Relaxed structures from a DFT study of an O vacancy near the interface of amorphous SiO2 on amorphous InGaZnO4 (model 2)

They can include metastable forms and reference structures, such as a clean host or a free molecule. Learned potentials proposed many of the starting structures, and made any amorphous part.

A reaction's end (ClGa20HIn20O149Si35Zn20), relaxed in r2SCAN:
246
Lattice="11 0 0 0 11 0 0 0 26.7144" pbc="T T T"
O 6.974 1.435 0.133
In 8.37 5.765 0.069
In 10.984 9.041 0.079
Zn 9.015 1.165 0.231
O 3.516 9.052 0.165
O 7.246 3.93 0.509
Zn 10.713 3.527 0.612
O 6.694 6.893 0.745
O 6.786 9.473 0.911
Zn 5.886 0.164 0.972
O 9.732 10.556 0.995
Ga 2.539 10.524 1.114
Zn 2.649 7.559 1.239
O 9.732 7.83 1.319
Zn 2.346 2.56 1.711
O 3.948 6.241 1.689
O 4.225 0.056 1.797
O 9.529 2.415 1.786
O 1.434 9.181 1.819
O 1.008 4.081 2.011
O 9.059 5.333 2.083
O 1.62 0.859 2.158
In 8.479 9.242 2.275
Zn 10.556 0.737 2.446
Zn 10.695 6.559 2.356
In 7.882 3.442 2.577
In 5.708 6.665 2.595
O 1.478 6.836 2.943
O 3.525 3.33 2.954
In 2.831 5.246 3.189
O 6.596 2.008 3.363
O 7.458 7.645 3.457
Ga 4.56 10.27 3.466
O 8.933 10.832 3.543
O 6.741 5.069 3.64
Ga 1.622 8.594 3.641
O 3.529 8.762 3.706
In 0.051 3.616 3.792
Ga 8.479 5.988 3.831
O 6.362 10.197 3.756
Zn 4.809 2.404 4.011
Zn 1.913 0.84 4.26
O 0.157 1.646 4.251
Ga 7.357 0.677 4.432
O 9.135 4.073 4.4
O 4.432 6.263 4.413
O 10.058 6.733 4.426
O 3.853 0.635 4.489
O 0.911 10.022 4.619
O 1.536 4.643 5.078
Zn 6.877 8.687 5.113
Zn 10.084 0.102 5.154
Ga 5.722 5.145 5.33
Ga 3.715 7.724 5.449
O 1.789 7.785 5.541
O 4.556 3.649 5.588
O 8.627 1.349 5.655
O 5.025 9.021 5.963
Ga 2.76 3.622 6.138
In 0.249 6.335 6.112
O 6.646 6.733 6.123
O 8.311 9.571 6.086
O 6.173 0.97 6.235
O 2.36 1.804 6.292
In 9.027 3.252 6.41
O 7.032 4.225 6.409
In 4.293 0.093 6.51
Ga 1.087 9.491 6.461
O 10.983 10.98 6.939
O 3.977 6.672 7.018
O 9.547 5.311 7.127
Zn 7.857 0.395 7.288
Zn 6.149 2.688 7.275
Ga 7.726 5.794 7.324
O 2.688 9.893 7.259
Ga 0.887 1.494 7.425
O 10.882 3.028 7.415
O 10.871 8.323 7.435
Zn 5.563 7.75 7.483
Ga 9.051 8.837 7.56
O 2.814 4.118 7.9
O 8.041 2.28 8.137
O 1.064 6.092 8.168
Ga 2.974 5.958 8.356
O 8.21 7.404 8.35
O 4.412 0.632 8.583
Zn 10.964 4.525 8.653
O 8.383 10.13 8.767
Zn 3.338 2.513 8.878
O 5.406 3.059 9.015
O 5.427 8.743 9.046
O 1.653 1.462 9.107
O 7.2 5.238 9.07
Ga 0.675 7.821 9.209
In 3.549 9.713 9.161
O 2.585 7.737 9.51
Ga 8.588 2.713 9.82
O 4.191 5.758 9.796
Ga 8.728 6.177 9.805
Ga 5.666 4.637 9.933
O 0.527 9.584 10.021
Zn 9.86 10.589 9.98
O 9.95 1.519 10.173
O 9.495 4.393 10.174
O 10.353 7.069 10.232
In 7.061 8.962 10.271
In 5.272 1.342 10.432
Ga 0.674 2.013 10.537
O 3.687 2.653 10.866
O 1.01 3.817 10.919
O 3.526 10.613 11.043
O 7.36 2.175 11.124
Ga 3.733 7.073 11.105
O 7.903 7.139 11.152
O 6.128 10.632 11.293
O 8.769 9.766 11.487
Ga 2.718 3.899 11.697
In 1.598 10.149 11.722
O 5.938 4.729 11.762
O 5.326 7.86 11.847
Zn 10.547 4.694 11.986
O 0.897 1.123 12.121
O 3.018 5.678 12.24
In 9.687 7.983 12.211
O 2.739 8.269 12.213
In 7.676 0.398 12.433
Zn 6.968 3.398 12.726
In 6.717 6.43 12.745
In 4.447 9.646 12.73
O 10.779 6.339 12.888
Zn 1.498 7.058 13.083
O 0.366 9.045 13.28
O 6.257 1.813 13.521
O 2.558 3.434 13.482
O 8.05 4.803 13.613
O 8.118 7.738 13.735
O 10.351 3.642 13.816
O 2.514 10.46 13.751
O 9.038 0.738 13.853
In 0.864 2.159 13.905
O 5.745 10.407 14.147
In 3.56 5.046 14.244
O 5.342 6.181 14.403
Si 1.203 9.854 14.454
Si 5.747 0.904 14.774
Si 9.117 4.258 14.771
O 0.192 0.013 14.969
O 2.262 6.549 15.036
Si 9.566 10.992 15.156
O 4.306 1.397 15.302
Si 8.225 8.109 15.3
O 8.927 9.543 15.405
O 8.286 3.035 15.465
O 4.164 8.213 15.619
O 1.752 2.017 15.671
Si 5.381 7.14 15.74
O 1.554 8.948 15.74
H 1.323 5.575 15.854
O 6.722 7.979 15.915
Si 2.642 7.813 16.032
O 6.741 1.027 16.062
Si 3.233 2.24 16.128
O 3.874 3.861 16.113
O 9.12 7.135 16.201
O 9.325 0.85 16.503
Si 8.058 1.845 16.525
Cl 0.96 4.577 16.659
Si 9.264 5.672 16.882
O 5.07 6.085 16.929
Si 4.582 4.624 17.424
O 7.932 5.08 17.645
O 2.635 7.493 17.592
O 3.192 1.914 17.704
O 5.785 3.709 17.923
O 7.998 2.44 18.026
O 10.153 6.061 18.216
O 0.758 0.697 18.433
Si 7.308 3.83 18.465
O 3.564 4.806 18.637
Si 2.031 1.69 18.802
Si 2.491 7.857 19.163
O 1.38 3.09 19.274
O 9.846 9.725 19.301
O 2.907 9.386 19.466
Si 10.842 0 19.593
O 0.99 7.458 19.552
Si 10.714 6.471 19.668
O 2.897 1 19.989
O 7.368 3.967 20.072
Si 3.733 5.4 20.146
O 3.494 6.983 20.058
O 9.912 1.097 20.368
O 0.11 5.097 20.462
O 9.665 7.385 20.525
Si 1.224 3.93 20.649
Si 2.528 10.534 20.555
O 5.214 5.244 20.699
Si 9.269 8.948 20.655
O 0.931 10.468 20.684
O 2.633 4.64 21.041
O 7.674 9.023 21.004
Si 6.477 4.484 21.334
Si 9.371 0.568 21.813
O 0.93 2.823 21.787
O 7.747 0.524 21.904
O 9.792 9.956 21.878
O 3.173 10.397 22.001
O 5.88 3.265 22.215
O 7.318 5.506 22.229
O 5.634 9.86 22.346
Si 7.223 10 22.251
O 10.001 1.498 22.97
Si 4.383 10.607 23.028
Si 0.424 2.25 23.196
O 4.837 1.126 23.316
O 9.598 4.997 23.391
O 8.796 7.413 23.378
Si 8.235 5.888 23.505
Si 5.3 2.643 23.574
O 7.82 9.736 23.747
O 1.362 1.213 24.036
O 3.954 3.384 24.159
O 0.447 3.484 24.225
O 0.922 6.014 24.279
Si 8.857 8.667 24.402
O 3.9 9.96 24.419
Si 10.757 4.903 24.489
O 6.451 2.799 24.721
O 3.188 7.385 24.799
O 7.522 5.625 24.902
O 10.294 9.174 24.857
Si 2.041 6.391 25.388
Si 3.99 8.677 25.387
O 5.568 8.315 25.462
Si 1.204 1.274 25.663
Si 3.463 3.539 25.693
O 8.152 8.16 25.806
O 2.756 4.977 25.894
O 10.211 4.917 26.04
O 10.786 1.842 26.206
O 2.38 2.379 26.239
Si 6.365 2.896 26.344
O 1.534 10.817 26.273
O 4.762 3.187 26.643
O 1.288 7.151 26.6
Si 6.725 8.242 26.556

A reaction's end (ClGa20HIn20O149Si35Zn20), relaxed in r2SCAN:
246
Lattice="11 0 0 0 11 0 0 0 26.7144" pbc="T T T"
O 6.989 1.43 0.145
In 8.392 5.766 0.078
In 0.004 9.024 0.074
Zn 9.027 1.147 0.233
O 3.544 9.045 0.168
O 7.259 3.93 0.512
Zn 10.723 3.509 0.61
O 6.72 6.899 0.744
O 6.808 9.476 0.899
Zn 5.899 0.161 0.987
O 9.751 10.538 0.991
Ga 2.552 10.52 1.11
Zn 2.667 7.558 1.242
O 9.74 7.808 1.305
Zn 2.352 2.55 1.714
O 3.956 6.229 1.683
O 4.231 0.055 1.8
O 9.535 2.405 1.786
O 1.444 9.175 1.811
O 1.012 4.074 2.014
O 9.066 5.321 2.089
O 1.624 0.849 2.159
In 8.494 9.224 2.265
Zn 10.565 0.725 2.441
Zn 10.703 6.54 2.35
In 7.883 3.432 2.573
In 5.714 6.658 2.585
O 1.482 6.831 2.938
O 3.527 3.323 2.958
In 2.83 5.239 3.182
O 6.59 1.999 3.354
O 7.459 7.638 3.45
Ga 4.551 10.263 3.469
O 8.927 10.823 3.527
O 6.738 5.062 3.634
Ga 1.616 8.588 3.635
O 3.522 8.755 3.701
In 0.046 3.605 3.788
Ga 8.478 5.98 3.827
O 6.353 10.188 3.752
Zn 4.806 2.391 4.017
O 0.146 1.636 4.248
Zn 1.905 0.833 4.262
Ga 7.353 0.663 4.413
O 9.129 4.066 4.395
O 4.422 6.257 4.409
O 10.055 6.73 4.417
O 3.845 0.627 4.493
O 0.899 10.014 4.611
Zn 10.068 0.089 5.145
O 1.525 4.641 5.072
Zn 6.865 8.677 5.104
Ga 5.712 5.139 5.318
Ga 3.704 7.716 5.446
O 1.778 7.781 5.536
O 8.61 1.338 5.643
O 4.548 3.643 5.589
O 5.013 9.016 5.957
Ga 2.748 3.619 6.128
In 0.238 6.334 6.103
O 6.627 6.729 6.113
O 8.303 9.565 6.064
O 6.151 0.972 6.236
O 2.342 1.803 6.278
In 9.003 3.244 6.395
O 7.017 4.222 6.401
In 4.282 0.081 6.515
Ga 1.072 9.485 6.455
O 10.967 10.975 6.93
O 3.953 6.675 7.024
O 9.527 5.311 7.114
Zn 7.829 0.395 7.275
Zn 6.118 2.694 7.273
Ga 7.706 5.791 7.315
O 2.672 9.886 7.256
Ga 0.866 1.495 7.404
O 10.857 3.026 7.4
O 10.85 8.319 7.423
Zn 5.547 7.745 7.479
Ga 9.03 8.833 7.544
O 2.79 4.115 7.889
O 8.013 2.284 8.12
O 1.041 6.094 8.168
O 8.18 7.404 8.334
Ga 2.948 5.951 8.355
O 4.386 0.627 8.591
Zn 10.914 4.537 8.624
O 8.355 10.131 8.744
Zn 3.314 2.513 8.872
O 5.37 3.063 9.015
O 5.399 8.746 9.035
O 1.629 1.464 9.086
O 7.164 5.241 9.061
Ga 0.64 7.818 9.206
In 3.519 9.709 9.163
O 2.549 7.741 9.534
Ga 8.563 2.725 9.797
O 4.139 5.751 9.807
Ga 8.685 6.187 9.802
Ga 5.628 4.646 9.927
O 0.496 9.586 9.999
Zn 9.835 10.592 9.95
O 9.918 1.523 10.153
O 9.469 4.401 10.151
O 10.305 7.082 10.222
In 7.029 8.973 10.255
In 5.238 1.343 10.44
Ga 0.644 2.018 10.506
O 3.642 2.636 10.867
O 0.978 3.803 10.947
O 3.477 10.591 11.049
O 7.334 2.18 11.096
Ga 3.662 7.07 11.122
O 7.845 7.151 11.138
O 6.09 10.626 11.296
O 8.739 9.775 11.457
Ga 2.693 3.89 11.708
In 1.547 10.122 11.719
O 5.888 4.731 11.755
O 5.255 7.849 11.857
Zn 10.504 4.7 11.982
O 0.857 1.101 12.081
O 2.96 5.669 12.244
In 9.634 7.992 12.207
O 2.665 8.263 12.26
In 7.659 0.42 12.382
Zn 6.942 3.404 12.705
In 6.673 6.427 12.745
In 4.382 9.63 12.737
O 10.726 6.353 12.871
Zn 1.427 7.067 13.171
O 0.285 9.107 13.293
O 6.178 1.81 13.443
O 2.536 3.42 13.5
O 8.06 4.794 13.527
O 8.083 7.728 13.722
O 9 0.705 13.824
In 0.828 2.138 13.834
O 10.334 3.608 13.795
O 2.438 10.526 13.766
O 5.572 10.445 14.185
In 3.478 5.109 14.251
O 5.303 6.202 14.423
Si 1.14 9.895 14.465
Si 5.626 0.963 14.718
Si 9.097 4.271 14.742
O 0.173 0.117 14.997
O 2.171 6.528 15.057
Si 9.517 10.982 15.143
O 4.169 1.55 15.194
Si 8.212 8.079 15.298
O 8.191 3.063 15.412
O 9.011 9.478 15.367
O 4.069 8.239 15.576
O 1.704 2.383 15.73
Si 5.337 7.231 15.715
O 1.477 8.957 15.73
O 6.671 8.091 15.848
O 6.586 1.119 16.017
Si 2.553 7.796 16.018
Si 3.278 2.411 16.177
O 3.839 4.005 16.188
O 9.008 7.053 16.209
H 0.989 2.805 16.366
O 9.16 0.806 16.472
Si 7.951 1.875 16.481
Si 9.412 5.593 16.858
O 5.073 6.234 16.966
Cl 10.683 3.487 17.278
Si 4.611 4.783 17.474
O 2.594 7.519 17.589
O 3.229 1.928 17.689
O 8.138 5.055 17.765
O 5.834 3.878 17.905
O 7.859 2.391 18.004
O 10.426 6.22 18.039
O 0.874 0.771 18.473
Si 7.358 3.843 18.481
O 3.586 4.89 18.687
Si 2.16 1.724 18.888
Si 2.553 7.903 19.159
O 9.957 9.78 19.269
O 1.626 3.138 19.395
O 2.936 9.445 19.423
Si 10.925 0.062 19.605
Si 10.8 6.515 19.578
O 1.099 7.479 19.671
O 3.062 0.999 20.015
O 3.638 7.092 20.024
O 7.366 3.927 20.093
Si 3.775 5.504 20.193
O 9.968 1.143 20.362
O 0.112 5.11 20.37
O 9.694 7.411 20.397
Si 9.332 8.978 20.59
Si 2.609 10.548 20.566
Si 1.278 4.028 20.691
O 5.243 5.267 20.745
O 1.013 10.567 20.715
O 7.737 9.055 20.952
O 2.626 4.843 21.107
Si 6.498 4.472 21.351
Si 9.425 0.587 21.798
O 0.966 2.931 21.836
O 9.851 9.972 21.832
O 7.803 0.538 21.892
O 3.239 10.345 22.007
O 5.886 3.261 22.23
O 7.359 5.484 22.238
Si 7.289 10.007 22.22
O 5.702 9.856 22.343
O 10.053 1.511 22.96
Si 4.445 10.585 23.032
Si 0.463 2.279 23.212
O 4.872 1.111 23.318
O 9.632 4.978 23.406
O 8.836 7.396 23.369
Si 8.271 5.874 23.511
Si 5.317 2.631 23.585
O 7.891 9.736 23.713
O 1.4 1.227 24.036
O 3.965 3.36 24.171
O 0.47 3.476 24.285
O 0.946 6.01 24.284
Si 8.899 8.655 24.387
O 3.951 9.952 24.424
Si 10.783 4.902 24.513
O 6.468 2.794 24.731
O 3.212 7.38 24.8
O 10.339 9.149 24.847
O 7.555 5.625 24.908
Si 2.067 6.386 25.39
Si 4.018 8.667 25.391
O 5.593 8.296 25.457
Si 1.226 1.27 25.664
Si 3.48 3.53 25.704
O 8.177 8.171 25.791
O 2.781 4.973 25.898
O 10.236 4.926 26.062
O 10.803 1.82 26.215
O 2.394 2.375 26.256
O 1.562 10.81 26.263
Si 6.38 2.89 26.353
Si 6.754 8.242 26.547
O 1.312 7.145 26.601
O 4.779 3.179 26.654

A reaction's end (ClGa20HIn20O149Si35Zn20), relaxed in r2SCAN:
246
Lattice="11 0 0 0 11 0 0 0 26.7144" pbc="T T T"
O 6.975 1.456 0.124
In 8.329 5.794 0.083
In 0.003 9.027 0.12
Zn 9.007 1.167 0.224
O 3.53 9.084 0.173
O 7.225 3.948 0.519
Zn 10.679 3.558 0.607
O 6.63 6.911 0.747
O 6.774 9.504 0.945
Zn 5.911 0.222 1.043
O 9.726 10.556 0.982
Ga 2.539 10.549 1.106
Zn 2.68 7.588 1.264
O 9.738 7.834 1.357
Zn 2.32 2.564 1.7
O 3.928 6.221 1.68
O 4.218 0.077 1.799
O 9.518 2.423 1.786
O 1.447 9.199 1.82
O 0.985 4.09 2.007
O 9.03 5.332 2.077
O 1.601 0.865 2.153
In 8.47 9.227 2.282
Zn 10.538 0.729 2.433
Zn 10.678 6.528 2.365
In 7.854 3.427 2.569
In 5.677 6.645 2.602
O 3.501 3.318 2.946
O 1.459 6.834 2.932
In 2.792 5.231 3.168
O 6.562 1.96 3.304
O 7.432 7.62 3.45
Ga 4.541 10.238 3.442
O 8.904 10.821 3.527
O 6.711 5.04 3.622
Ga 1.602 8.579 3.632
O 3.517 8.728 3.685
O 6.338 10.166 3.744
In 0.015 3.587 3.77
Ga 8.45 5.97 3.824
Zn 4.78 2.365 3.979
Zn 1.889 0.82 4.248
O 0.125 1.621 4.237
Ga 7.32 0.655 4.418
O 9.104 4.056 4.38
O 4.398 6.227 4.401
O 10.028 6.717 4.415
O 3.833 0.599 4.468
O 0.886 10 4.601
O 1.503 4.618 5.048
Zn 10.053 0.074 5.13
Zn 6.852 8.66 5.098
Ga 5.69 5.105 5.306
Ga 3.686 7.689 5.435
O 1.763 7.756 5.523
O 8.603 1.331 5.621
O 4.533 3.605 5.565
O 5.005 8.977 5.95
Ga 2.728 3.584 6.088
In 0.214 6.303 6.09
O 6.621 6.696 6.09
O 8.283 9.543 6.072
O 6.155 0.924 6.181
O 2.328 1.766 6.229
In 9.01 3.225 6.386
O 7.006 4.188 6.37
Ga 1.05 9.451 6.438
In 4.279 0.032 6.47
O 10.941 10.935 6.912
O 3.952 6.632 6.995
O 9.518 5.279 7.094
Zn 6.122 2.641 7.21
O 2.659 9.847 7.22
Zn 7.844 0.355 7.257
Ga 7.702 5.754 7.283
Ga 0.863 1.446 7.363
O 10.868 2.984 7.372
O 10.833 8.282 7.406
Zn 5.55 7.696 7.46
Ga 9.016 8.797 7.545
O 2.754 4.071 7.852
O 8.014 2.235 8.083
O 1.04 6.064 8.13
Ga 2.933 5.91 8.311
O 8.16 7.366 8.329
O 4.419 0.536 8.532
Zn 0.028 4.447 8.634
Zn 3.321 2.463 8.814
O 8.346 10.086 8.754
O 5.348 2.999 8.93
O 1.663 1.374 9.022
O 7.156 5.19 9.025
O 5.391 8.65 9.041
In 3.522 9.643 9.116
Ga 0.641 7.772 9.176
O 2.549 7.702 9.51
Ga 8.584 2.641 9.758
Ga 5.597 4.585 9.826
O 4.112 5.695 9.752
Ga 8.7 6.104 9.756
O 0.493 9.52 9.992
Zn 9.83 10.524 9.967
O 9.951 1.459 10.111
O 9.484 4.324 10.071
O 10.31 7.007 10.17
In 7.038 8.862 10.248
In 5.222 1.223 10.38
Ga 0.689 1.946 10.447
O 1.076 3.77 10.713
O 3.665 2.558 10.8
O 7.306 2.031 10.994
O 3.518 10.55 10.998
Ga 3.709 7.03 11.083
O 7.886 7.046 11.134
O 6.09 10.516 11.291
O 8.746 9.663 11.467
Ga 2.76 3.883 11.589
O 5.758 4.685 11.663
In 1.592 10.062 11.677
Zn 10.621 4.628 11.783
O 5.32 7.776 11.833
O 0.903 1.032 12.007
O 2.977 5.65 12.194
In 9.683 7.874 12.182
O 2.747 8.242 12.235
In 7.647 0.325 12.361
Zn 6.714 3.257 12.492
O 10.836 6.237 12.745
In 6.7 6.298 12.693
In 4.444 9.591 12.703
Zn 1.498 7.012 13.131
O 7.985 4.522 13.207
O 10.319 3.287 13.338
O 0.343 8.98 13.261
O 6.102 1.71 13.374
O 2.611 3.371 13.364
O 2.431 10.512 13.714
In 0.986 2.02 13.794
O 8.233 7.447 13.788
O 8.898 0.54 13.871
Si 9.147 4.016 14.241
In 3.503 5.022 14.206
O 5.579 10.386 14.224
O 5.363 6.094 14.383
Si 1.166 9.818 14.422
Si 5.604 0.926 14.716
H 9.694 5.18 14.894
O 2.254 6.49 15.019
O 0.155 10.988 14.952
Si 9.522 10.842 15.15
O 4.165 1.474 15.252
Si 8.322 7.895 15.339
O 8.474 3.041 15.361
O 9.077 9.316 15.408
O 4.178 8.152 15.566
O 1.63 2.379 15.654
Si 5.412 7.102 15.689
O 1.574 8.911 15.685
O 6.645 1.212 15.938
O 6.78 7.905 15.866
Si 2.644 7.751 15.983
Si 3.141 2.359 16.111
O 3.838 3.939 16.131
O 9.142 6.924 16.34
Si 8.057 1.864 16.393
O 9.181 0.707 16.464
O 5.13 6.109 16.933
Cl 10.973 4.69 17.133
Si 4.623 4.662 17.418
Si 9.405 5.915 17.559
O 2.64 7.533 17.569
O 3.114 1.982 17.67
O 8.016 2.429 17.909
O 5.844 3.749 17.879
O 8.075 5.069 17.877
O 0.736 0.867 18.528
Si 7.346 3.763 18.494
O 3.623 4.849 18.648
Si 2.043 1.826 18.86
O 9.818 6.716 18.881
Si 2.625 7.953 19.129
O 1.475 3.243 19.38
O 2.952 9.51 19.394
O 9.926 9.838 19.531
Si 10.879 0.16 19.724
O 1.19 7.52 19.683
O 3.724 7.113 19.95
O 2.968 1.11 19.988
O 7.355 3.774 20.11
Si 3.857 5.521 20.115
Si 10.858 6.75 20.116
O 9.937 1.271 20.469
Si 2.611 10.631 20.527
O 0.191 5.243 20.632
O 5.34 5.297 20.64
Si 1.341 4.094 20.747
O 1.022 10.623 20.753
Si 9.479 9.168 20.981
O 2.739 4.859 21.07
O 10.141 7.717 21.193
O 7.869 9.146 21.226
Si 6.508 4.44 21.333
Si 9.383 0.825 21.94
O 1.079 2.986 21.889
O 3.31 10.398 21.93
O 7.767 0.672 22.06
O 9.921 10.276 22.122
O 5.8 3.301 22.227
O 7.404 5.428 22.214
Si 7.317 10.124 22.424
O 5.738 9.902 22.478
O 9.98 1.845 23.03
Si 4.424 10.628 23.05
O 4.814 1.157 23.35
Si 0.479 2.424 23.266
O 9.649 5.101 23.438
O 8.631 7.458 23.441
Si 8.221 5.888 23.535
Si 5.263 2.675 23.597
O 7.913 9.864 23.918
O 1.338 1.285 24.05
O 3.918 3.41 24.183
O 0.539 3.616 24.334
O 0.947 6.124 24.305
O 3.856 9.979 24.406
Si 8.853 8.664 24.493
Si 10.79 5.017 24.551
O 6.43 2.83 24.724
O 3.244 7.396 24.827
O 7.497 5.575 24.914
O 10.338 9.045 24.897
Si 2.077 6.435 25.419
Si 4.004 8.717 25.394
O 5.594 8.405 25.454
Si 1.188 1.303 25.679
Si 3.446 3.563 25.721
O 2.753 5.005 25.923
O 8.152 8.148 25.891
O 10.215 5.013 26.087
O 10.766 1.872 26.206
O 2.365 2.401 26.267
Si 6.353 2.916 26.347
O 1.527 10.843 26.268
O 1.325 7.185 26.632
Si 6.702 8.278 26.593
O 4.751 3.197 26.656

A reaction's end (ClGa20HIn20O149Si35Zn20), relaxed in HSE06:
246
Lattice="11 0 0 0 11 0 0 0 26.7144" pbc="T T T"
In 8.319 5.677 0.033
O 6.938 1.391 0.108
In 10.989 9.045 0.084
O 3.524 9.064 0.136
Zn 8.999 1.148 0.201
O 7.22 3.878 0.505
Zn 10.689 3.518 0.617
O 6.71 6.858 0.737
Zn 5.864 0.09 0.92
O 6.806 9.429 0.913
O 9.737 10.56 0.983
Ga 2.54 10.539 1.108
Zn 2.671 7.573 1.226
O 9.784 7.873 1.367
O 9.482 2.396 1.743
Zn 2.324 2.594 1.717
O 3.976 6.272 1.713
O 4.227 0.033 1.799
O 1.46 9.188 1.812
O 0.964 4.087 2.025
O 9.038 5.333 2.047
O 1.629 0.875 2.148
Zn 10.722 6.536 2.329
In 8.506 9.246 2.273
Zn 10.549 0.764 2.425
In 7.892 3.437 2.585
In 5.739 6.668 2.598
O 1.504 6.844 2.941
O 3.501 3.361 2.966
In 2.866 5.284 3.21
O 6.599 2.038 3.394
O 7.47 7.652 3.453
Ga 4.558 10.287 3.481
O 8.927 10.834 3.536
O 6.758 5.082 3.644
Ga 1.635 8.602 3.635
O 3.531 8.783 3.729
In 0.086 3.64 3.839
Ga 8.496 5.992 3.797
O 6.354 10.212 3.774
Zn 4.798 2.426 4.015
O 0.157 1.662 4.224
Zn 1.909 0.839 4.252
Ga 7.359 0.684 4.421
O 9.149 4.06 4.373
O 4.451 6.287 4.42
O 10.082 6.693 4.403
O 3.853 0.648 4.506
O 0.919 10.025 4.615
Zn 10.09 0.123 5.144
O 1.549 4.668 5.09
Zn 6.882 8.699 5.116
Ga 5.738 5.162 5.331
Ga 3.719 7.742 5.458
O 1.789 7.802 5.541
O 8.618 1.351 5.649
O 4.558 3.687 5.58
O 5.03 9.034 5.976
Ga 2.774 3.65 6.149
In 0.257 6.364 6.104
O 6.641 6.733 6.14
O 8.315 9.573 6.097
O 6.166 0.98 6.263
O 2.355 1.843 6.291
In 9.012 3.253 6.387
O 7.043 4.231 6.411
In 4.303 0.098 6.524
Ga 1.101 9.512 6.461
O 0.006 0.004 6.921
O 3.958 6.704 7.03
O 9.548 5.322 7.088
Zn 7.858 0.395 7.285
Zn 6.167 2.699 7.296
Ga 7.735 5.8 7.323
O 2.7 9.908 7.269
Ga 0.887 1.525 7.418
O 10.861 3.04 7.378
O 10.88 8.351 7.439
Zn 5.554 7.757 7.493
Ga 9.057 8.843 7.567
O 2.826 4.147 7.906
O 8.055 2.29 8.14
O 1.051 6.109 8.159
O 8.23 7.399 8.338
Ga 2.962 5.984 8.368
O 4.401 0.64 8.6
Zn 10.908 4.557 8.591
O 8.387 10.127 8.773
Zn 3.328 2.539 8.897
O 5.411 3.076 9.031
O 1.631 1.516 9.105
O 7.193 5.263 9.068
O 5.434 8.757 9.057
Ga 0.665 7.838 9.216
In 3.559 9.713 9.168
O 2.571 7.745 9.517
Ga 8.595 2.722 9.822
O 4.185 5.777 9.806
Ga 8.713 6.202 9.813
Ga 5.664 4.661 9.935
O 0.518 9.595 10.041
Zn 9.85 10.597 9.999
O 9.948 1.529 10.193
O 9.495 4.41 10.152
O 10.332 7.099 10.233
In 7.056 8.992 10.278
In 5.278 1.361 10.422
Ga 0.669 2.016 10.56
O 3.702 2.66 10.881
O 1.011 3.796 10.995
O 3.507 10.585 11.048
O 7.367 2.186 11.127
Ga 3.717 7.068 11.129
O 7.88 7.165 11.153
O 6.123 10.66 11.281
O 8.747 9.774 11.499
Ga 2.725 3.886 11.732
In 1.588 10.141 11.735
O 5.96 4.75 11.758
O 5.301 7.863 11.873
Zn 10.547 4.7 11.998
O 0.901 1.117 12.139
In 9.666 7.994 12.216
O 2.718 8.26 12.222
O 3.023 5.665 12.26
In 7.661 0.413 12.432
Zn 6.962 3.406 12.732
In 4.423 9.643 12.73
In 6.702 6.444 12.751
O 10.758 6.357 12.872
Zn 1.477 7.067 13.112
O 0.353 9.045 13.287
O 6.261 1.812 13.525
O 2.581 3.433 13.515
O 8.044 4.79 13.646
O 8.104 7.728 13.741
O 10.351 3.634 13.837
O 2.498 10.447 13.755
O 9 0.692 13.873
In 0.878 2.171 13.908
O 5.707 10.415 14.133
In 3.547 5.062 14.267
O 5.331 6.183 14.414
Si 1.188 9.852 14.46
Si 5.737 0.902 14.767
Si 9.114 4.236 14.789
O 0.176 0.006 14.975
O 2.248 6.549 15.046
Si 9.553 10.962 15.168
O 4.307 1.415 15.296
Si 8.211 8.089 15.308
O 8.945 9.503 15.42
O 8.302 3.008 15.489
O 4.152 8.206 15.635
O 1.756 2.006 15.67
Si 5.372 7.139 15.749
O 1.545 8.944 15.741
H 1.284 5.556 15.896
O 6.706 7.987 15.916
Si 2.63 7.811 16.037
O 6.728 1.008 16.055
Si 3.233 2.244 16.128
O 3.865 3.866 16.124
O 9.078 7.094 16.203
O 9.301 0.807 16.519
Si 8.046 1.812 16.532
Cl 0.946 4.539 16.661
Si 9.267 5.644 16.888
O 5.074 6.08 16.934
Si 4.587 4.62 17.428
O 2.617 7.484 17.593
O 3.198 1.909 17.7
O 7.967 5.036 17.68
O 5.791 3.705 17.91
O 7.971 2.394 18.035
O 10.179 6.068 18.195
O 0.776 0.693 18.435
Si 7.307 3.793 18.471
O 3.579 4.801 18.647
Si 2.049 1.681 18.804
Si 2.498 7.847 19.163
O 1.402 3.078 19.284
O 9.87 9.72 19.288
O 2.908 9.376 19.455
O 1.009 7.433 19.57
Si 10.859 10.994 19.589
Si 10.722 6.461 19.656
O 2.919 0.984 19.98
O 3.518 6.985 20.048
O 7.348 3.928 20.076
Si 3.739 5.403 20.15
O 9.924 1.087 20.356
O 0.1 5.08 20.441
O 9.675 7.382 20.502
Si 2.542 10.523 20.544
Si 1.227 3.93 20.645
Si 9.284 8.945 20.633
O 5.21 5.234 20.716
O 0.948 10.469 20.681
O 2.622 4.662 21.036
O 7.692 9.02 20.981
Si 6.473 4.466 21.333
Si 9.386 0.558 21.798
O 0.936 2.833 21.789
O 7.766 0.511 21.896
O 9.804 9.948 21.858
O 3.196 10.373 21.982
O 5.88 3.255 22.22
O 7.331 5.49 22.206
Si 7.25 9.987 22.236
O 5.662 9.853 22.327
O 10.011 1.489 22.953
Si 4.406 10.588 23.004
Si 0.425 2.25 23.19
O 4.838 1.109 23.298
O 9.599 4.992 23.387
O 8.798 7.396 23.371
Si 8.235 5.874 23.486
Si 5.293 2.624 23.566
O 7.843 9.717 23.731
O 1.361 1.218 24.032
O 3.948 3.362 24.147
O 0.434 3.478 24.221
O 0.922 6.002 24.285
Si 8.867 8.644 24.398
O 3.935 9.935 24.392
Si 10.752 4.897 24.488
O 6.436 2.774 24.717
O 3.196 7.376 24.784
O 7.501 5.604 24.868
O 10.299 9.144 24.866
Si 2.05 6.387 25.378
Si 4.003 8.662 25.372
O 5.576 8.29 25.472
Si 1.199 1.284 25.657
Si 3.458 3.531 25.676
O 8.162 8.131 25.797
O 2.777 4.979 25.876
O 10.192 4.909 26.03
O 10.782 1.841 26.194
O 2.364 2.395 26.23
Si 6.34 2.852 26.337
O 1.54 10.833 26.268
O 4.746 3.164 26.63
O 1.31 7.147 26.593
Si 6.743 8.205 26.553
